Relaxed structures: In0.1875Ga0.8125As0.125Sb0.875/In0.25Al0.75As on In0.625Al0.375As(001)

Each layer is strained to the substrate's lattice, and an alloy is one quasirandom cell.

Bulk In0.1875Ga0.8125As0.125Sb0.875, strained in its (001) plane (2 As, 13 Ga, 3 In and 14 Sb atoms), relaxed in r2SCAN+rVV10:
32
Lattice="8.3835 0 0 0 8.3835 0 0 0 12.6389" pbc="T T T"
Ga 4.193 4.194 0.79
Ga 8.382 4.173 0.803
Ga 4.275 0.005 0.889
In 8.287 0.011 0.903
Sb 2.108 4.172 2.346
Sb 6.274 4.184 2.342
Sb 2.189 0.021 2.48
As 6.176 0.028 2.476
Ga 6.262 6.347 3.837
Ga 6.185 2.063 3.923
Ga 2.104 6.24 3.924
Ga 2.202 2.147 4.011
As 4.214 2.184 5.434
Sb 8.367 2.157 5.43
Sb 4.207 6.207 5.444
Sb 8.355 6.221 5.423
In 4.193 0.097 7.018
Ga 4.214 4.099 6.988
Ga 8.367 4.187 7.079
In 0.002 8.379 7.122
Sb 2.133 4.172 8.625
Sb 6.256 4.17 8.633
Sb 2.129 0.007 8.839
Sb 6.259 0.008 8.84
Ga 2.123 2.139 10.312
Ga 6.269 2.15 10.297
Ga 2.139 6.237 10.294
Ga 6.252 6.224 10.277
Sb 8.376 2.167 11.814
Sb 8.375 6.207 11.814
Sb 4.21 2.094 11.905
Sb 4.21 6.295 11.909

A superlattice of the two layers (17 Al, 28 As, 20 Ga, 11 In and 20 Sb atoms), relaxed in r2SCAN:
96
Lattice="8.3835 0 0 0 8.3835 0 0 0 35.7701" pbc="T T T"
Ga 4.237 4.194 0.824
Ga 8.333 4.164 0.795
Ga 4.312 0.013 0.927
In 8.265 0.036 0.932
Sb 2.096 4.164 2.318
Sb 6.283 4.18 2.414
Sb 2.193 0.029 2.478
As 6.182 0.035 2.541
Ga 2.099 6.234 3.91
Ga 6.264 6.351 3.888
Ga 6.183 2.061 3.984
Ga 2.2 2.154 4.016
Sb 8.37 6.223 5.448
As 4.198 2.184 5.47
Sb 8.378 2.155 5.465
Sb 4.187 6.206 5.464
Ga 4.202 4.103 7.022
In 4.181 0.091 7.053
Ga 8.367 4.19 7.106
In 0.013 8.375 7.157
Sb 2.124 4.174 8.662
Sb 6.255 4.173 8.662
Sb 2.125 0.006 8.887
Sb 6.262 0.005 8.871
Ga 6.274 2.152 10.332
Ga 2.132 6.232 10.336
Ga 6.261 6.221 10.318
Ga 2.115 2.144 10.35
Sb 4.205 2.094 11.933
Sb 8.377 2.179 11.866
Sb 8.379 6.192 11.872
Sb 4.208 6.289 11.939
Ga 4.267 0.002 13.549
Ga 0.011 4.168 13.53
Ga 4.18 4.19 13.462
In 8.296 0.01 13.578
Sb 6.247 4.177 15.027
As 6.169 0.024 15.121
Sb 2.138 4.169 15.075
Sb 2.198 0.012 15.16
Ga 6.234 6.359 16.495
Ga 6.162 2.037 16.584
Ga 2.143 6.257 16.648
Ga 2.243 2.115 16.722
Sb 8.35 2.158 18.048
Sb 8.331 6.214 18.058
As 4.25 2.09 18.188
Sb 4.245 6.288 18.193
In 8.335 0.003 19.745
Al 4.238 0.102 19.683
Al 4.252 4.085 19.667
Al 8.313 4.175 19.72
As 2.103 4.166 20.934
As 2.21 0.025 21.056
As 6.169 0.029 21.244
As 6.267 4.16 21.164
In 2.134 6.259 22.533
Al 6.252 6.276 22.532
In 2.104 2.125 22.589
Al 6.27 2.107 22.61
As 8.286 2.098 24.047
As 4.305 6.274 24.027
As 8.276 6.287 23.958
As 4.282 2.108 24.076
Al 4.233 4.21 25.377
Al 8.333 4.22 25.354
Al 4.234 8.364 25.377
Al 8.337 8.357 25.354
As 2.097 4.295 26.629
As 2.088 8.283 26.651
As 6.279 4.198 26.765
As 6.294 8.38 26.785
In 2.11 2.109 28.111
Al 6.278 2.113 28.122
Al 2.107 6.276 28.106
Al 6.278 6.275 28.123
As 8.377 6.19 29.438
As 8.277 2.197 29.53
As 4.202 6.293 29.502
As 4.302 2.094 29.595
Al 4.225 4.216 30.897
Al 8.339 4.217 30.929
Al 4.242 8.363 30.917
In 8.326 8.362 30.928
As 2.107 4.204 32.182
As 6.26 4.222 32.348
As 2.197 8.38 32.256
As 6.179 8.366 32.461
Al 6.249 2.13 33.739
In 2.142 2.114 33.771
In 2.13 6.28 33.799
Al 6.259 6.264 33.792
As 8.27 2.163 35.137
As 8.276 6.227 35.206
As 4.316 2.093 35.272
As 4.309 6.304 35.296
